Relaxed structures: amorphous Co77Hf17B6

A learned potential made each cell by melting and quenching, and DFT then relaxed it at 0 K.

A cell of the glass, with its volume free (B6Co76Hf17), relaxed in r2SCAN:
99
Lattice="10.6649 0 0 0 10.6649 0 0 0 10.6649" pbc="T T T"
Co 8.444 7.491 0.037
Co 2.109 4.698 0.136
Co 1.476 8.93 0.169
Co 8.203 3.202 0.373
B 5.209 7.87 0.364
Co 7.339 0.734 0.626
Co 6.792 9.139 0.767
Co 9.538 9.695 0.792
Co 5.011 2.05 0.949
Co 4.077 9.44 0.937
Co 0.569 0.728 0.979
Co 4.31 4.482 1.11
Co 10.552 7.384 1.088
B 5.494 0.098 1.178
Co 10.443 3.345 1.169
Hf 3.114 7.05 1.324
Co 6.409 6.65 1.375
Co 8.807 5.514 1.581
Co 0.796 5.444 1.835
Hf 2.397 2.449 1.86
Co 9.134 1.323 1.98
Co 6.513 4.258 1.954
Co 2.087 10.13 2.113
Co 8.493 7.87 2.269
Co 4.08 0.549 2.673
Co 8.407 3.341 2.81
Co 8.094 10.05 2.815
B 9.969 4.525 2.945
Co 2.867 4.907 2.88
Co 1.19 8.062 2.868
Hf 5.514 8.673 2.952
Co 4.913 5.997 3.127
Hf 6.491 1.377 3.202
Co 4.708 3.364 3.196
Co 0.116 2.554 3.368
Co 10.059 6.516 3.585
Hf 10.653 10.516 3.681
Hf 7.427 5.994 3.913
Co 3.033 9.202 4.012
Co 0.943 4.727 4.094
Co 2.894 6.854 4.171
Co 2.333 0.898 4.435
Co 2.663 3.186 4.484
Co 8.85 8.37 4.479
Co 8.778 1.682 4.584
Co 6.897 3.43 4.704
Co 6.896 9.739 4.847
Co 9.286 4.309 4.89
Co 4.83 10.575 4.948
Co 4.673 2.158 5.208
Co 4.766 7.942 5.395
Hf 4.696 4.984 5.521
Hf 0.791 8.05 5.485
B 0.107 5.532 5.67
Co 8.924 10.292 5.732
Hf 0.362 2.576 5.945
Co 9.194 6.637 5.97
Co 6.834 1.095 6.107
Co 2.058 5.175 6.082
Co 0.528 10.568 6.402
Co 7.303 5.148 6.521
Co 8.308 2.907 6.625
B 6.103 3.008 6.556
Co 2.936 7.346 6.729
Hf 7.141 7.924 6.673
Hf 3.074 10.212 6.672
Co 3.039 3.111 6.803
Co 9.753 4.716 7.26
Co 9.767 8.78 7.318
Co 5.648 9.942 7.411
Co 4.679 1.567 7.513
Co 5.091 6.652 7.452
Co 9.316 0.877 7.593
Co 0.523 6.572 7.575
Co 1.672 1.464 7.975
Co 5.458 4.213 8.023
Co 1.258 4.094 8.23
Co 3.166 5.462 8.177
Co 1.476 8.882 8.151
B 6.675 5.896 8.388
Co 8.657 6.687 8.363
Co 9.891 2.84 8.64
Co 7.941 4.201 8.631
Hf 6.904 1.816 8.758
Hf 3.863 8.299 9.096
Hf 8.143 9.673 9.151
Co 0.197 10.523 9.237
Hf 3.625 3.129 9.442
Co 6.435 7.666 9.393
Co 10.358 8.054 9.487
Co 1.749 6.74 9.634
Co 5.52 10.428 9.718
Co 4.799 5.894 9.934
Hf 2.833 0.334 10.027
Hf 10.128 5.24 9.959
Co 1.056 2.504 10.088
Co 9.381 1.34 10.251
Co 6.039 3.643 10.338
Co 7.334 5.504 10.323

A cell of the glass, with its volume free (B6Co78Hf17), relaxed in r2SCAN:
101
Lattice="10.7303 0 0 0 10.7303 0 0 0 10.7303" pbc="T T T"
Co 6.694 2.393 0.087
Co 1.413 5.191 0.114
Co 7.582 6.896 0.239
Co 9.15 9.02 0.247
B 4.521 8.822 0.269
Co 0.75 10.449 0.331
Co 0.348 2.669 0.493
B 8.366 5.108 0.464
Co 3.233 7.303 0.502
Co 6.679 9.006 0.603
Co 9.906 6.758 0.841
Co 9.532 0.834 0.94
Co 2.592 1.178 0.932
Co 8.659 3.245 1.032
Co 6.424 4.661 1.046
Co 3.879 5.019 1.076
Hf 5.14 0.181 1.31
Co 4.64 2.712 1.376
B 7.959 10.218 1.465
Co 2.764 9.455 1.751
Co 10.352 4.644 1.858
Co 1.496 6.497 1.969
Hf 5.502 7.346 1.998
Co 7.527 1.369 2.1
Hf 0.211 8.871 2.335
Hf 1.969 3.568 2.351
Co 8.085 5.73 2.363
Co 8.292 8.193 2.415
Co 0.791 0.886 2.506
Co 6.946 3.392 2.88
Co 9.761 2.462 3.079
Co 9.135 10.557 3.135
Co 3.112 1.232 3.184
Co 3.525 5.983 3.158
Co 6.748 10.06 3.155
Co 10.137 6.446 3.339
Co 4.491 3.762 3.387
Co 5.562 1.529 3.556
Co 6.126 5.502 3.758
Hf 4.238 9.825 4.122
Co 0.181 4.438 4.254
Co 8.457 4.422 4.371
Co 8.143 6.883 4.431
Co 6.404 8.146 4.365
Co 1.186 2.073 4.532
Co 7.911 1.854 4.582
Hf 1.635 7.11 4.592
Co 9.972 8.582 4.712
Co 2.407 4.408 4.834
Co 4.434 7.257 4.854
Co 9.928 0.649 5.008
Co 6.245 3.409 5.171
Co 7.945 9.828 5.225
Hf 1.409 10.223 5.299
Co 4.492 5.078 5.405
Hf 3.898 2.295 5.522
Co 6.144 0.665 5.697
Co 10.001 2.95 5.857
Co 6.794 5.641 6.015
Co 3.119 8.627 6.239
Co 5.574 9.146 6.222
Hf 9.581 6.2 6.262
Co 0.994 4.8 6.613
Co 2.868 6.262 6.732
Co 1.659 2.609 6.782
Co 7.942 3.585 6.772
Co 8.497 1.13 6.88
B 3.054 4.245 6.876
Co 7.44 7.74 6.921
Co 0.976 7.676 7.084
Co 0.128 0.98 7.17
Co 5.106 6.894 7.211
Hf 9.645 9.263 7.207
Co 5.244 4.283 7.368
Hf 3.933 10.684 7.529
Co 7.049 10.265 7.702
Co 9.703 4.417 7.914
Co 1.485 9.741 7.985
Hf 6.202 2.026 8.075
B 5.774 8.564 8.108
Co 3.569 2.847 8.249
Co 0.741 5.988 8.594
Co 3.449 8.256 8.593
Hf 7.154 5.383 8.831
Co 1.098 3.698 8.893
Co 9.393 7.02 8.96
Hf 3.42 5.572 9.096
Hf 1.621 1.249 9.221
Hf 9.226 2.35 9.246
Co 7.608 8.57 9.184
Co 9.801 10.579 9.331
Co 5.423 9.966 9.518
Co 5.407 7.52 9.779
Co 4.378 1.439 9.921
Co 5.128 3.843 9.906
Hf 0.979 8.11 10.028
Co 7.499 0.298 10.229
Co 9.957 4.759 10.154
Co 3.056 9.98 10.181
Co 2.832 3.242 10.545
B 5.375 5.8 10.6

A cell of the glass, with its volume free (B6Co76Hf17), relaxed in r2SCAN:
99
Lattice="10.6625 0 0 0 10.6625 0 0 0 10.6625" pbc="T T T"
Co 5.124 10.644 0.066
Co 4.565 2.379 0.155
Co 2.631 0.816 0.364
Co 7.056 3.719 0.456
Hf 10.009 8.291 0.521
Co 0.442 1.924 0.899
B 7.675 7.516 0.886
Co 1.892 7.746 0.856
Co 6.522 5.912 0.994
Hf 7.42 9.933 1.015
Co 2.607 3.134 1.207
Co 0.336 5.913 1.154
Co 4.683 4.472 1.264
Co 4.156 6.796 1.256
Co 4.056 9.169 1.517
Co 8.64 1.868 1.6
Co 9.382 4.041 1.666
B 0.774 3.945 1.817
Hf 6.195 1.868 2.004
Co 1.797 9.802 1.977
Co 8.761 6.361 2.13
Co 2.356 5.476 2.18
Co 3.856 0.98 2.362
Hf 10.071 0.045 2.624
Hf 5.968 7.579 2.904
Co 5.731 10.159 2.872
Co 8.389 8.57 3.028
Co 1.688 1.231 3.08
Co 2.935 7.61 3.089
Co 10.499 2.711 3.319
Co 4.293 3.13 3.361
Hf 6.837 4.522 3.392
Co 2.006 3.604 3.502
Co 10.659 5.153 3.452
Hf 0.331 7.736 3.522
Co 7.75 0.195 3.739
Co 4.256 5.516 3.75
Co 8.274 2.308 3.941
Co 8.404 6.342 4.3
Hf 3.629 9.826 4.289
Co 2.006 5.888 4.647
B 4.049 7.292 4.744
Co 1.046 10.075 4.745
Hf 5.726 1.637 5.046
Co 9.203 4.127 4.973
Co 6.608 9.216 5.029
Co 9.394 9.717 5.041
Co 2.679 1.542 5.153
Co 5.99 6.776 5.303
Co 0.82 3.944 5.517
Co 3.172 3.877 5.467
Co 5.398 4.328 5.56
Co 2.315 7.978 5.597
Hf 10.281 1.45 5.753
Co 10.216 6.107 5.767
Co 8.441 7.891 5.878
Co 7.88 2.745 6.272
Co 4.669 8.476 6.336
Co 7.794 0.213 6.394
Co 3.752 6.008 6.436
Co 0.236 8.421 6.37
Co 4.341 0.232 6.605
Hf 7.486 5.407 6.808
B 6.112 3.256 7.02
B 6.071 10.013 6.993
Co 1.658 2.312 7.131
Co 4.051 2.526 7.118
Co 1.289 6.345 7.202
Hf 2.048 10.368 7.444
Co 6.912 8.188 7.531
Co 6.208 1.46 7.81
Hf 10.201 4.002 7.801
Co 2.432 4.435 7.781
Co 2.881 7.946 7.907
Co 9.426 6.999 7.97
Hf 9.526 9.697 8.084
Co 8.67 1.501 8.218
Co 4.891 6.913 8.271
Co 4.804 9.374 8.546
Co 7.536 3.564 8.599
Co 0.319 1.541 8.895
Co 0.946 8.279 8.938
Co 3.996 1.001 8.952
Hf 5.079 4.081 8.975
Co 6.98 10.207 8.968
Co 6.856 6.303 9.147
Co 2.455 2.719 9.402
Co 0.418 6.132 9.436
Co 8.043 8.243 9.681
Hf 2.807 5.881 9.907
Co 3.017 9.299 10.008
Co 7.06 1.596 10.107
Co 9.216 2.801 10.171
Hf 8.819 5.466 10.236
B 5.141 6.121 10.259
Co 0.805 10.254 10.317
Co 9.309 0.421 10.386
Co 0.627 3.982 10.356
Co 5.687 8.135 10.506

A cell of the glass, with its volume free (B6Co78Hf17), relaxed in r2SCAN:
101
Lattice="10.7255 0 0 0 10.7255 0 0 0 10.7255" pbc="T T T"
Co 9.319 9.67 0.024
Hf 4.424 5.199 0.116
Co 4.777 7.658 0.116
Co 2.534 1.117 0.15
Hf 1.54 3.82 0.253
Hf 6.788 0.416 0.442
Co 5.567 2.928 0.748
Co 9.286 7 0.652
Co 9.11 1.658 0.849
Co 6.942 5.292 0.869
B 4.349 1.355 0.979
Co 1.287 10.105 1.095
B 6.121 8.777 1.203
Co 4.379 10.022 1.173
Co 0.718 6.176 1.33
Hf 9.433 4.471 1.514
Co 0.833 1.829 1.795
Hf 2.629 8.036 1.809
Co 8.146 9.193 1.873
Co 3.302 2.895 2.045
Co 10.58 8.372 2.031
Co 7.412 2.78 2.083
Co 2.969 5.384 2.172
Co 10.041 10.719 2.208
Co 5.097 7.248 2.358
Co 2.855 0.588 2.521
Co 1.045 4.199 2.949
Hf 7.598 7.003 2.875
Co 7.908 0.527 3.022
Co 9.638 2.309 3.047
Hf 5.45 4.521 2.96
Co 5.98 9.625 2.953
B 1.459 6.275 3.169
Hf 5.329 1.359 3.309
Co 10.119 6.319 3.44
Co 7.943 4.51 3.655
Co 3.711 9.471 3.82
Co 1.096 10.399 3.839
B 7.648 9.267 3.878
Co 1.176 2.153 4.034
Co 9.627 9.071 4.01
Co 1.166 8.039 4.117
Hf 3.727 6.566 4.35
Co 7.558 2.418 4.486
Co 3.201 3.745 4.47
Co 9.649 0.684 4.738
Co 5.937 8.188 4.749
Co 3.097 1.286 4.885
Co 1.292 5.429 5.028
Hf 9.967 3.744 5.155
Co 7.092 10.643 5.2
Co 8.064 5.785 5.542
Co 5.407 4.195 5.599
Co 8.138 8.127 5.612
Co 10.226 6.878 5.734
Co 4.894 10.589 5.683
Co 2.479 9.913 5.824
Co 6.034 2.028 6.147
Co 2 7.448 6.13
Co 4.139 8.323 6.135
Co 0.039 9.169 6.078
Co 3.405 5.173 6.488
Co 5.971 6.36 6.511
Hf 0.765 0.98 6.577
Co 8.393 1.598 6.57
Co 1.522 3.665 6.587
Co 8.646 10.052 6.81
Co 6.331 8.689 7.209
Hf 3.756 2.198 7.277
Co 9.956 5.168 7.371
Hf 7.583 4.052 7.489
Co 10.069 2.701 7.617
Co 6.326 0.355 7.804
Co 1.718 8.895 7.832
Co 4.151 9.957 7.789
Co 1.253 6.274 7.855
Hf 8.708 7.336 8.133
Co 4.995 4.493 8.163
Hf 3.927 7.151 8.347
Co 10.268 9.761 8.327
B 0.666 4.175 8.43
Co 2.287 0.197 8.657
Co 1.624 2.446 8.733
Co 2.698 4.639 8.696
Co 8.429 1.295 8.934
Co 6.027 2.385 8.941
Co 7.9 9.686 8.979
Co 6.314 6.391 9.113
Co 5.662 9.233 9.533
Co 4.557 0.588 9.666
Co 9.905 3.414 9.728
B 6.452 4.42 9.666
Co 8.437 5.335 9.741
Co 0.015 5.672 9.787
Co 3.832 2.846 9.932
Hf 0.123 0.885 9.955
Co 3.111 9.177 10.035
Hf 0.628 8.23 10.07
Co 7.723 3.088 10.427
Co 2.372 6.484 10.364
Co 7.352 7.896 10.595
